Relaxed structures from a DFT study of a vacancy of N at the 180° domain wall on (21-30) in wurtzite AlN

They can include metastable forms and reference structures, such as a clean host or a free molecule. Learned potentials proposed many of the starting structures, and made any amorphous part.

The defect with the wall at one place (Al108N107, charge +1), relaxed in r2SCAN+rVV10:
215
Lattice="9.6921 0 0 0 8.5401 0 0 3.0522 28.6031" pbc="T T T"
N 2.538 0.247 0.382
N 7.383 0.247 0.381
Al 4.47 0.26 0.389
Al 9.316 0.26 0.389
N 0.114 2.069 0.736
Al 2.047 2.055 0.737
N 4.96 2.069 0.736
Al 6.893 2.055 0.737
N 2.536 5.745 1.442
Al 4.47 5.749 1.449
N 7.382 5.745 1.442
Al 9.316 5.749 1.449
N 0.127 7.571 1.781
Al 2.028 7.564 1.77
N 4.973 7.571 1.782
Al 6.874 7.564 1.769
N 2.549 2.691 2.485
Al 4.451 2.691 2.477
N 7.395 2.691 2.484
Al 9.297 2.691 2.476
N 0.126 4.517 2.837
Al 2.029 4.52 2.826
N 4.972 4.517 2.838
Al 6.875 4.52 2.826
N 2.547 8.18 3.539
Al 4.452 8.183 3.538
N 7.393 8.18 3.538
Al 9.298 8.183 3.537
N 0.124 1.471 3.892
Al 2.03 1.468 3.887
N 4.97 1.471 3.893
Al 6.876 1.468 3.887
N 2.547 5.128 4.597
Al 4.452 5.129 4.593
N 7.393 5.128 4.596
Al 9.298 5.129 4.591
N 0.124 6.959 4.946
Al 2.031 6.958 4.938
N 4.97 6.959 4.949
Al 6.876 6.958 4.937
Al 4.453 2.08 5.646
Al 9.299 2.08 5.644
N 2.547 2.079 5.654
N 7.393 2.079 5.653
N 0.124 3.909 6.005
Al 2.03 3.909 5.995
N 4.97 3.909 6.008
Al 6.876 3.909 5.994
N 2.547 7.569 6.71
Al 4.453 7.57 6.701
N 7.393 7.569 6.707
Al 9.299 7.57 6.695
Al 6.875 0.858 7.049
N 0.124 0.858 7.06
Al 2.03 0.857 7.051
N 4.97 0.859 7.063
N 2.547 4.519 7.769
Al 4.453 4.519 7.758
N 7.393 4.519 7.766
Al 9.3 4.519 7.753
N 0.126 6.35 8.113
Al 2.032 6.349 8.104
N 4.968 6.35 8.122
Al 6.872 6.348 8.099
N 2.546 1.466 8.825
Al 4.452 1.47 8.81
N 7.393 1.467 8.822
Al 9.299 1.47 8.805
N 0.126 3.297 9.174
Al 2.031 3.294 9.157
N 4.968 3.298 9.18
Al 6.872 3.294 9.154
N 2.55 6.959 9.884
Al 4.454 6.959 9.874
N 7.394 6.963 9.874
Al 9.294 6.965 9.85
N 0.127 8.785 10.228
Al 2.032 8.788 10.226
N 4.969 8.787 10.233
Al 6.869 8.788 10.218
N 2.552 3.907 10.937
Al 4.456 3.913 10.934
N 7.397 3.907 10.929
Al 9.293 3.911 10.916
Al 2.051 5.723 11.248
Al 6.897 5.726 11.241
N 0.11 5.734 11.252
N 4.965 5.735 11.282
Al 9.303 9.422 11.949
N 2.537 9.41 11.988
Al 4.471 9.42 11.969
N 7.378 9.408 11.977
N 0.109 2.685 12.32
Al 2.048 2.681 12.313
N 4.965 2.691 12.343
Al 6.894 2.678 12.306
Al 0.194 6.424 13.017
N 2.103 6.345 13.113
N 7.029 6.342 13.099
Al 5.072 6.355 13.099
Al 2.639 8.161 13.457
N 4.573 8.157 13.45
Al 7.472 8.173 13.455
N 9.405 8.186 13.455
Al 0.187 3.223 14.146
N 2.103 3.321 14.166
Al 5.069 3.309 14.163
N 7.03 3.31 14.155
Al 2.647 5.128 14.49
N 4.556 5.13 14.494
Al 7.49 5.125 14.486
Al 0.238 8.783 15.203
N 2.136 8.796 15.202
Al 5.073 8.789 15.196
N 6.976 8.794 15.201
N 4.558 2.084 15.543
Al 2.652 2.088 15.557
Al 7.493 2.075 15.566
N 9.395 2.065 15.565
N 7.011 5.737 16.242
N 2.114 5.741 16.251
Al 5.085 5.741 16.259
Al 0.241 5.782 16.393
Al 2.661 7.582 16.618
N 4.565 7.565 16.605
Al 7.49 7.582 16.619
N 9.399 7.582 16.619
Al 0.236 2.684 17.332
N 2.137 2.691 17.314
Al 5.075 2.688 17.322
N 6.981 2.689 17.313
Al 2.66 4.513 17.68
N 4.565 4.525 17.656
Al 7.491 4.512 17.682
N 9.4 4.514 17.682
Al 0.233 8.194 18.401
N 2.137 8.181 18.368
Al 5.076 8.18 18.382
N 6.982 8.18 18.368
Al 2.657 10.011 18.736
N 4.561 10.011 18.718
Al 7.495 10.011 18.737
N 9.403 10.014 18.726
N 2.137 5.13 19.423
Al 5.076 5.133 19.439
N 6.982 5.131 19.424
Al 0.233 5.131 19.463
Al 2.656 6.961 19.792
N 4.56 6.961 19.777
Al 7.498 6.96 19.791
N 9.406 6.961 19.78
Al 0.231 10.622 20.501
N 2.137 10.621 20.482
Al 5.077 10.62 20.495
N 6.982 10.62 20.483
Al 2.656 3.908 20.848
N 4.561 3.911 20.832
Al 7.497 3.909 20.848
N 9.404 3.91 20.84
N 2.136 7.57 21.538
N 6.983 7.57 21.538
Al 0.231 7.572 21.556
Al 5.077 7.571 21.551
Al 2.654 9.4 21.903
N 4.56 9.401 21.891
Al 7.499 9.4 21.903
N 9.405 9.401 21.893
Al 0.231 4.521 22.612
N 2.137 4.52 22.595
Al 5.076 4.521 22.606
N 6.982 4.521 22.595
N 4.56 6.35 22.947
N 9.405 6.35 22.949
Al 2.654 6.349 22.957
Al 7.499 6.349 22.957
Al 0.23 10.011 23.665
N 2.136 10.011 23.653
Al 5.076 10.011 23.663
N 6.982 10.011 23.653
Al 2.655 3.3 24.01
N 4.559 3.301 24.004
Al 7.5 3.3 24.011
N 9.405 3.301 24.006
Al 0.231 6.962 24.717
N 2.136 6.958 24.708
Al 5.077 6.962 24.715
N 6.982 6.958 24.709
Al 2.655 8.787 25.064
N 4.56 8.79 25.062
Al 7.501 8.787 25.064
N 9.406 8.789 25.063
Al 0.231 3.909 25.777
N 2.134 3.912 25.764
Al 5.077 3.91 25.776
N 6.98 3.912 25.764
Al 2.656 5.738 26.125
N 4.558 5.738 26.117
Al 7.501 5.738 26.125
N 9.404 5.738 26.117
Al 0.233 9.406 26.833
N 2.133 9.399 26.82
Al 5.079 9.406 26.832
N 6.979 9.399 26.82
Al 2.636 11.22 27.153
N 4.571 11.225 27.159
Al 7.482 11.221 27.153
N 9.417 11.225 27.16
Al 0.214 6.375 27.865
N 2.146 6.36 27.866
Al 5.059 6.375 27.865
N 6.992 6.361 27.866
Al 2.636 8.169 28.214
N 4.569 8.182 28.22
Al 7.482 8.169 28.213
N 9.415 8.182 28.22

The defect with the wall at one place (Al108N107, charge +1), relaxed in r2SCAN+rVV10:
215
Lattice="9.6921 0 0 0 8.5401 0 0 3.0522 28.6031" pbc="T T T"
N 2.538 0.247 0.382
N 7.384 0.247 0.382
Al 4.47 0.26 0.389
Al 9.316 0.26 0.389
N 0.115 2.069 0.736
Al 2.047 2.055 0.737
N 4.96 2.069 0.736
Al 6.893 2.055 0.737
N 2.536 5.745 1.442
Al 4.471 5.749 1.449
N 7.382 5.745 1.442
Al 9.317 5.749 1.449
N 0.128 7.571 1.782
Al 2.028 7.564 1.77
N 4.974 7.571 1.782
Al 6.874 7.564 1.77
N 2.549 2.691 2.485
Al 4.452 2.691 2.477
N 7.395 2.691 2.485
Al 9.298 2.691 2.477
N 0.127 4.517 2.838
Al 2.03 4.52 2.827
N 4.973 4.518 2.838
Al 6.876 4.52 2.827
N 2.547 8.181 3.54
Al 4.452 8.183 3.539
N 7.393 8.18 3.54
Al 9.298 8.183 3.538
N 0.125 1.471 3.893
Al 2.031 1.468 3.887
N 4.971 1.472 3.894
Al 6.876 1.468 3.887
N 2.548 5.129 4.597
Al 4.453 5.13 4.593
N 7.394 5.128 4.597
Al 9.299 5.13 4.592
N 0.125 6.96 4.948
Al 2.032 6.959 4.939
N 4.971 6.96 4.95
Al 6.877 6.959 4.939
Al 4.454 2.08 5.646
Al 9.3 2.08 5.645
N 2.548 2.08 5.655
N 7.394 2.079 5.655
N 0.125 3.909 6.006
Al 2.031 3.909 5.995
N 4.971 3.91 6.008
Al 6.877 3.909 5.995
N 2.548 7.57 6.711
Al 4.454 7.571 6.701
N 7.394 7.569 6.711
Al 9.3 7.571 6.696
N 0.125 0.859 7.063
Al 2.032 0.859 7.051
N 4.971 0.86 7.064
Al 6.877 0.858 7.051
N 2.548 4.52 7.768
Al 4.454 4.52 7.757
N 7.395 4.519 7.767
Al 9.301 4.519 7.753
N 0.127 6.349 8.114
Al 2.034 6.349 8.105
N 4.971 6.349 8.121
Al 6.875 6.347 8.104
N 2.548 1.47 8.826
Al 4.454 1.47 8.813
N 7.395 1.468 8.825
Al 9.301 1.471 8.809
N 0.127 3.3 9.176
Al 2.032 3.299 9.159
N 4.971 3.3 9.179
Al 6.875 3.297 9.156
Al 9.3 6.968 9.846
N 2.549 6.958 9.882
Al 4.455 6.963 9.866
N 7.396 6.956 9.884
N 0.126 8.789 10.232
Al 2.034 8.789 10.218
N 4.969 8.789 10.235
Al 6.872 8.786 10.215
N 2.551 3.913 10.938
Al 4.455 3.905 10.931
N 7.397 3.91 10.933
Al 9.298 3.906 10.919
N 0.131 5.738 11.272
Al 2.038 5.738 11.276
N 4.976 5.738 11.295
Al 6.873 5.728 11.268
N 2.551 9.404 11.996
Al 4.453 9.402 11.989
N 7.398 9.392 11.992
Al 9.295 9.407 11.975
N 0.108 2.684 12.325
Al 2.048 2.687 12.311
N 4.965 2.683 12.336
Al 6.896 2.676 12.302
Al 9.308 6.437 12.94
N 2.524 6.357 13.043
Al 4.458 6.375 13.023
N 7.417 6.347 13.052
N 0.118 8.19 13.387
Al 2.056 8.178 13.383
N 4.964 8.172 13.388
Al 6.891 8.182 13.388
Al 0.186 3.252 14.151
N 2.111 3.317 14.164
Al 5.064 3.301 14.156
N 7.021 3.3 14.151
Al 2.649 5.107 14.514
N 4.589 5.119 14.505
Al 7.402 5.112 14.504
Al 0.216 8.791 15.228
N 2.145 8.8 15.215
Al 5.054 8.796 15.224
N 6.992 8.796 15.216
N 4.555 2.084 15.546
Al 2.651 2.08 15.557
Al 7.496 2.07 15.564
N 9.396 2.071 15.563
N 2.114 5.74 16.247
N 7.001 5.74 16.25
Al 5.079 5.741 16.263
Al 0.232 5.764 16.357
Al 2.655 7.582 16.612
N 4.558 7.562 16.607
Al 7.492 7.582 16.615
N 9.397 7.571 16.615
Al 0.234 2.685 17.333
N 2.136 2.691 17.313
Al 5.074 2.69 17.324
N 6.98 2.69 17.312
Al 2.656 4.512 17.682
N 4.561 4.525 17.659
Al 7.492 4.51 17.685
N 9.399 4.514 17.679
Al 0.232 8.187 18.399
N 2.135 8.178 18.366
Al 5.075 8.179 18.384
N 6.981 8.177 18.367
Al 2.654 10.009 18.734
N 4.559 10.009 18.718
Al 7.494 10.009 18.735
N 9.403 10.01 18.723
N 2.135 5.129 19.424
Al 5.075 5.131 19.44
N 6.981 5.129 19.424
Al 0.232 5.13 19.458
Al 2.654 6.96 19.791
N 4.559 6.96 19.778
Al 7.497 6.959 19.791
N 9.404 6.959 19.78
Al 0.23 10.62 20.499
N 2.135 10.619 20.481
Al 5.075 10.619 20.494
N 6.981 10.619 20.482
Al 2.654 3.907 20.847
N 4.559 3.909 20.832
Al 7.496 3.908 20.848
N 9.403 3.908 20.838
N 2.135 7.569 21.538
N 6.982 7.569 21.538
Al 0.23 7.571 21.555
Al 5.076 7.57 21.551
Al 2.653 9.399 21.902
N 4.559 9.4 21.891
Al 7.498 9.399 21.902
N 9.405 9.399 21.892
Al 0.23 4.519 22.61
N 2.136 4.519 22.594
Al 5.075 4.52 22.606
N 6.981 4.519 22.595
N 4.559 6.349 22.947
N 9.405 6.349 22.948
Al 2.653 6.348 22.957
Al 7.498 6.348 22.957
Al 0.229 10.01 23.664
N 2.136 10.01 23.652
Al 5.075 10.01 23.663
N 6.982 10.01 23.652
Al 2.654 3.299 24.01
N 4.559 3.3 24.004
Al 7.499 3.299 24.01
N 9.405 3.3 24.006
Al 0.23 6.961 24.716
N 2.136 6.958 24.708
Al 5.076 6.961 24.715
N 6.982 6.958 24.708
Al 2.655 8.786 25.064
N 4.559 8.789 25.062
Al 7.5 8.786 25.064
N 9.405 8.789 25.062
Al 0.231 3.909 25.776
N 2.134 3.912 25.764
Al 5.077 3.909 25.775
N 6.98 3.912 25.764
Al 2.655 5.738 26.125
N 4.557 5.738 26.117
Al 7.501 5.738 26.125
N 9.403 5.738 26.117
Al 0.232 9.405 26.832
N 2.133 9.398 26.82
Al 5.078 9.405 26.832
N 6.979 9.398 26.82
Al 2.636 11.22 27.153
N 4.571 11.225 27.16
Al 7.482 11.22 27.154
N 9.416 11.225 27.16
Al 0.214 6.374 27.865
N 2.146 6.36 27.866
Al 5.059 6.374 27.865
N 6.992 6.36 27.866
Al 2.636 8.169 28.214
N 4.569 8.182 28.22
Al 7.483 8.169 28.214
N 9.415 8.182 28.22

The defect with the wall at one place (Al108N107, charge +1), relaxed in r2SCAN+rVV10:
215
Lattice="9.6921 0 0 0 8.5401 0 0 3.0522 28.6031" pbc="T T T"
N 2.541 0.248 0.383
N 7.387 0.248 0.384
Al 4.473 0.26 0.39
Al 9.319 0.26 0.39
N 0.118 2.069 0.737
Al 2.05 2.055 0.738
N 4.964 2.069 0.737
Al 6.896 2.055 0.739
N 2.54 5.745 1.444
N 7.386 5.745 1.444
Al 4.474 5.749 1.45
Al 9.321 5.749 1.45
N 0.132 7.571 1.783
Al 2.032 7.564 1.771
N 4.978 7.571 1.783
Al 6.878 7.564 1.772
N 2.554 2.692 2.486
Al 4.456 2.692 2.478
N 7.4 2.692 2.486
Al 9.302 2.692 2.478
N 0.131 4.518 2.838
Al 2.034 4.52 2.828
N 4.977 4.518 2.839
Al 6.88 4.52 2.828
N 2.553 8.181 3.541
Al 4.457 8.183 3.54
N 7.399 8.181 3.541
Al 9.303 8.183 3.539
N 0.13 1.471 3.894
Al 2.036 1.469 3.888
N 4.976 1.472 3.894
Al 6.882 1.469 3.888
N 2.554 5.129 4.598
Al 4.459 5.13 4.594
N 7.4 5.129 4.598
Al 9.305 5.13 4.593
N 0.131 6.959 4.948
Al 2.038 6.959 4.94
Al 6.883 6.959 4.94
N 4.977 6.96 4.95
Al 4.46 2.081 5.647
Al 9.306 2.081 5.645
N 2.554 2.08 5.655
N 7.4 2.08 5.655
N 0.132 3.909 6.007
Al 2.038 3.909 5.996
N 4.977 3.91 6.009
Al 6.883 3.909 5.997
N 2.555 7.57 6.711
Al 4.461 7.571 6.702
N 7.401 7.569 6.712
Al 9.307 7.571 6.697
N 0.132 0.859 7.062
Al 2.038 0.859 7.051
N 4.978 0.86 7.064
Al 6.883 0.859 7.052
N 2.555 4.52 7.768
Al 4.461 4.52 7.758
N 7.401 4.519 7.769
Al 9.307 4.52 7.754
N 0.133 6.35 8.116
Al 2.04 6.349 8.105
N 4.978 6.35 8.123
Al 6.882 6.348 8.106
N 2.555 1.469 8.825
Al 4.461 1.47 8.813
N 7.402 1.469 8.825
Al 9.307 1.47 8.808
N 0.133 3.299 9.175
Al 2.04 3.297 9.161
N 4.978 3.299 9.18
Al 6.883 3.297 9.161
N 2.556 6.959 9.883
Al 4.463 6.962 9.87
N 7.401 6.959 9.885
Al 9.306 6.966 9.851
N 0.133 8.789 10.231
Al 2.041 8.79 10.217
N 4.978 8.791 10.236
Al 6.881 8.792 10.218
N 2.557 3.907 10.937
Al 4.463 3.908 10.926
N 7.401 3.908 10.938
Al 9.303 3.907 10.914
N 0.137 5.737 11.275
Al 2.043 5.732 11.264
N 4.975 5.74 11.298
Al 6.878 5.732 11.269
N 2.559 9.402 11.994
Al 4.464 9.396 11.989
N 7.402 9.404 11.997
Al 9.302 9.399 11.973
N 0.14 2.684 12.333
Al 2.042 2.686 12.328
Al 6.883 2.694 12.339
N 4.979 2.689 12.356
Al 4.455 6.355 13.048
Al 9.304 6.409 12.968
N 2.535 6.344 13.055
N 7.423 6.343 13.058
N 0.123 8.181 13.384
Al 2.061 8.183 13.378
N 4.963 8.167 13.389
Al 6.898 8.18 13.382
N 2.512 3.31 14.1
Al 4.468 3.314 14.09
N 7.423 3.33 14.094
Al 9.347 3.264 14.074
Al 6.885 5.121 14.44
Al 2.124 5.121 14.45
N 4.947 5.128 14.45
Al 0.218 8.794 15.223
N 2.145 8.788 15.213
Al 5.062 8.8 15.22
N 6.997 8.797 15.213
Al 2.635 2.052 15.584
N 4.565 2.071 15.562
Al 7.487 2.064 15.58
N 9.423 2.065 15.571
N 2.114 5.741 16.255
N 7.008 5.746 16.266
Al 5.072 5.75 16.291
Al 0.222 5.78 16.399
Al 2.659 7.581 16.611
N 4.555 7.566 16.609
Al 7.493 7.575 16.613
N 9.399 7.579 16.62
Al 0.233 2.685 17.328
N 2.132 2.691 17.318
Al 5.077 2.69 17.317
N 6.981 2.696 17.314
Al 2.656 4.507 17.682
N 4.553 4.523 17.661
Al 7.491 4.52 17.678
N 9.398 4.513 17.685
Al 0.231 8.194 18.403
N 2.134 8.179 18.366
Al 5.076 8.183 18.387
N 6.981 8.182 18.368
Al 2.655 10.008 18.74
N 4.559 10.013 18.72
Al 7.494 10.011 18.738
N 9.402 10.015 18.726
N 2.133 5.129 19.423
Al 5.074 5.132 19.444
N 6.979 5.13 19.426
Al 0.23 5.13 19.465
Al 2.653 6.96 19.791
N 4.558 6.961 19.778
Al 7.494 6.961 19.791
N 9.403 6.961 19.781
Al 0.228 10.622 20.502
N 2.134 10.62 20.484
Al 5.074 10.621 20.496
N 6.98 10.621 20.484
Al 2.653 3.908 20.849
N 4.557 3.911 20.834
Al 7.494 3.91 20.849
N 9.401 3.909 20.843
N 2.134 7.57 21.539
N 6.981 7.57 21.54
Al 0.228 7.572 21.557
Al 5.075 7.571 21.553
Al 2.652 9.399 21.904
N 4.557 9.401 21.892
Al 7.497 9.4 21.904
N 9.403 9.401 21.894
Al 0.228 4.521 22.614
N 2.134 4.52 22.596
Al 5.074 4.521 22.609
N 6.98 4.52 22.597
N 4.558 6.35 22.949
Al 2.652 6.349 22.958
Al 7.497 6.349 22.959
N 9.404 6.35 22.95
Al 0.228 10.011 23.666
N 2.135 10.011 23.654
Al 5.074 10.011 23.664
N 6.981 10.01 23.654
Al 2.653 3.3 24.012
N 4.558 3.301 24.006
Al 7.498 3.3 24.012
N 9.404 3.301 24.008
Al 0.23 6.961 24.718
N 2.136 6.958 24.71
Al 5.076 6.961 24.717
N 6.981 6.958 24.71
Al 2.654 8.787 25.066
N 4.559 8.789 25.063
Al 7.5 8.787 25.066
N 9.405 8.789 25.064
Al 0.231 3.909 25.778
N 2.134 3.912 25.765
Al 5.077 3.91 25.777
N 6.98 3.912 25.766
Al 2.656 5.738 26.127
N 4.558 5.738 26.118
Al 7.501 5.738 26.127
N 9.404 5.738 26.119
Al 0.233 9.406 26.834
N 2.134 9.399 26.821
Al 5.079 9.406 26.834
N 6.98 9.399 26.821
Al 2.637 11.221 27.155
N 4.572 11.225 27.161
Al 7.483 11.221 27.155
N 9.418 11.225 27.161
Al 0.215 6.375 27.867
N 2.148 6.361 27.867
Al 5.061 6.375 27.867
N 6.994 6.361 27.867
Al 2.638 8.17 28.215
N 4.57 8.182 28.221
Al 7.484 8.17 28.215
N 9.417 8.182 28.221

The defect with the wall at one place (Al108N107, charge +1), relaxed in r2SCAN+rVV10:
215
Lattice="9.6921 0 0 0 8.5401 0 0 3.0522 28.6031" pbc="T T T"
N 2.541 0.248 0.383
N 7.387 0.248 0.384
Al 4.473 0.26 0.39
Al 9.319 0.26 0.39
N 0.117 2.069 0.737
Al 2.05 2.055 0.739
N 4.963 2.069 0.737
Al 6.896 2.055 0.739
N 2.539 5.745 1.444
N 7.385 5.745 1.444
Al 4.474 5.749 1.45
Al 9.32 5.749 1.45
N 0.131 7.571 1.783
Al 2.032 7.564 1.771
N 4.977 7.571 1.783
Al 6.878 7.564 1.772
N 2.553 2.692 2.486
Al 4.455 2.692 2.478
N 7.399 2.691 2.486
Al 9.302 2.692 2.478
N 0.131 4.517 2.839
Al 2.034 4.52 2.828
N 4.976 4.518 2.839
Al 6.88 4.52 2.828
N 2.552 8.181 3.541
Al 4.457 8.183 3.54
N 7.398 8.18 3.541
Al 9.303 8.183 3.539
N 0.129 1.471 3.894
Al 2.035 1.469 3.888
N 4.975 1.471 3.894
Al 6.881 1.468 3.888
N 2.553 5.129 4.598
Al 4.458 5.13 4.594
N 7.399 5.128 4.598
Al 9.304 5.13 4.593
N 0.13 6.959 4.949
Al 2.037 6.959 4.94
Al 6.882 6.959 4.94
N 4.976 6.959 4.95
Al 4.459 2.08 5.647
Al 9.305 2.08 5.645
N 2.553 2.08 5.655
N 7.399 2.079 5.655
N 0.131 3.909 6.007
Al 2.037 3.909 5.996
N 4.976 3.91 6.008
Al 6.882 3.909 5.996
N 2.554 7.57 6.711
Al 4.46 7.571 6.701
N 7.399 7.569 6.711
Al 9.305 7.571 6.697
N 0.131 0.859 7.063
Al 2.037 0.859 7.052
N 4.976 0.86 7.064
Al 6.882 0.858 7.052
N 2.554 4.519 7.768
Al 4.46 4.52 7.758
N 7.4 4.519 7.769
Al 9.305 4.52 7.754
N 0.132 6.349 8.116
Al 2.039 6.349 8.105
N 4.976 6.349 8.121
Al 6.881 6.348 8.105
N 2.554 1.469 8.825
Al 4.46 1.47 8.812
N 7.4 1.469 8.826
Al 9.306 1.471 8.808
N 0.131 3.3 9.177
Al 2.038 3.298 9.161
N 4.976 3.3 9.18
Al 6.881 3.298 9.161
N 2.555 6.959 9.882
Al 4.461 6.962 9.868
N 7.4 6.959 9.883
Al 9.304 6.965 9.851
N 0.132 8.788 10.231
Al 2.04 8.789 10.22
N 4.976 8.789 10.235
Al 6.88 8.79 10.22
N 2.554 3.91 10.938
Al 4.461 3.908 10.927
N 7.4 3.909 10.939
Al 9.303 3.908 10.918
N 0.136 5.739 11.277
Al 2.042 5.736 11.266
N 4.975 5.741 11.296
Al 6.879 5.735 11.27
N 2.554 9.399 11.996
Al 4.461 9.398 11.982
N 7.4 9.399 11.997
Al 9.301 9.399 11.968
N 0.135 2.686 12.338
Al 2.042 2.686 12.325
Al 6.878 2.689 12.329
N 4.974 2.689 12.353
Al 4.458 6.352 13.043
Al 9.308 6.4 12.977
N 7.421 6.345 13.059
N 2.536 6.351 13.053
N 0.135 8.183 13.4
Al 2.04 8.192 13.404
N 4.977 8.171 13.401
Al 6.878 8.187 13.407
Al 9.308 3.229 14.09
N 2.538 3.301 14.108
Al 4.457 3.294 14.109
N 7.421 3.313 14.108
Al 2.148 5.125 14.447
N 4.941 5.125 14.447
Al 6.883 5.123 14.436
Al 4.477 8.81 15.148
N 2.541 8.802 15.15
N 7.389 8.804 15.151
Al 9.316 8.805 15.151
N 0.123 2.075 15.506
Al 2.056 2.066 15.512
N 4.965 2.082 15.499
Al 6.897 2.072 15.51
N 2.117 5.735 16.251
N 7.005 5.739 16.263
Al 5.072 5.752 16.288
Al 0.224 5.779 16.384
Al 2.641 7.564 16.633
N 4.568 7.554 16.622
Al 7.475 7.555 16.635
N 9.413 7.568 16.631
N 2.146 2.695 17.331
Al 5.06 2.698 17.346
N 6.995 2.698 17.329
Al 0.214 2.695 17.353
Al 2.659 4.502 17.682
N 4.554 4.526 17.662
Al 7.494 4.513 17.676
N 9.399 4.518 17.682
Al 0.232 8.192 18.396
N 2.133 8.181 18.369
Al 5.077 8.182 18.381
N 6.979 8.183 18.37
Al 2.656 10.011 18.734
N 4.557 10.009 18.722
Al 7.496 10.013 18.733
N 9.401 10.011 18.728
N 2.135 5.132 19.422
Al 5.077 5.136 19.445
N 6.981 5.132 19.425
Al 0.231 5.135 19.464
Al 2.655 6.961 19.794
N 4.559 6.963 19.779
Al 7.496 6.961 19.794
N 9.404 6.963 19.782
Al 0.23 10.621 20.504
N 2.135 10.62 20.483
Al 5.076 10.62 20.499
N 6.981 10.62 20.484
Al 2.654 3.908 20.848
N 4.559 3.911 20.834
Al 7.495 3.909 20.848
N 9.403 3.91 20.84
N 2.135 7.571 21.54
N 6.982 7.571 21.541
Al 0.229 7.573 21.557
Al 5.076 7.572 21.553
Al 2.653 9.4 21.904
N 4.558 9.401 21.893
Al 7.498 9.401 21.904
N 9.404 9.401 21.895
Al 0.229 4.521 22.613
N 2.135 4.52 22.596
Al 5.075 4.521 22.608
N 6.981 4.521 22.596
N 4.559 6.351 22.949
Al 2.653 6.35 22.959
Al 7.498 6.35 22.959
N 9.405 6.35 22.95
Al 0.229 10.011 23.667
N 2.136 10.011 23.655
Al 5.075 10.011 23.665
N 6.982 10.011 23.655
Al 2.654 3.3 24.012
N 4.559 3.302 24.006
Al 7.499 3.3 24.012
N 9.405 3.301 24.008
Al 0.231 6.962 24.718
N 2.136 6.959 24.71
Al 5.077 6.962 24.717
N 6.982 6.959 24.71
Al 2.655 8.787 25.066
N 4.56 8.79 25.064
Al 7.501 8.787 25.066
N 9.406 8.79 25.065
Al 0.232 3.91 25.778
N 2.135 3.913 25.765
Al 5.078 3.91 25.777
N 6.981 3.913 25.766
Al 2.656 5.739 26.127
N 4.558 5.739 26.119
Al 7.502 5.739 26.127
N 9.404 5.738 26.119
Al 0.234 9.406 26.834
N 2.134 9.399 26.822
Al 5.08 9.406 26.834
N 6.98 9.399 26.822
Al 2.638 11.221 27.155
N 4.572 11.225 27.161
Al 7.483 11.221 27.155
N 9.418 11.225 27.161
Al 0.216 6.375 27.867
N 2.148 6.361 27.867
Al 5.061 6.375 27.867
N 6.994 6.361 27.867
Al 2.638 8.17 28.215
N 4.571 8.182 28.221
Al 7.485 8.17 28.215
N 9.417 8.182 28.221
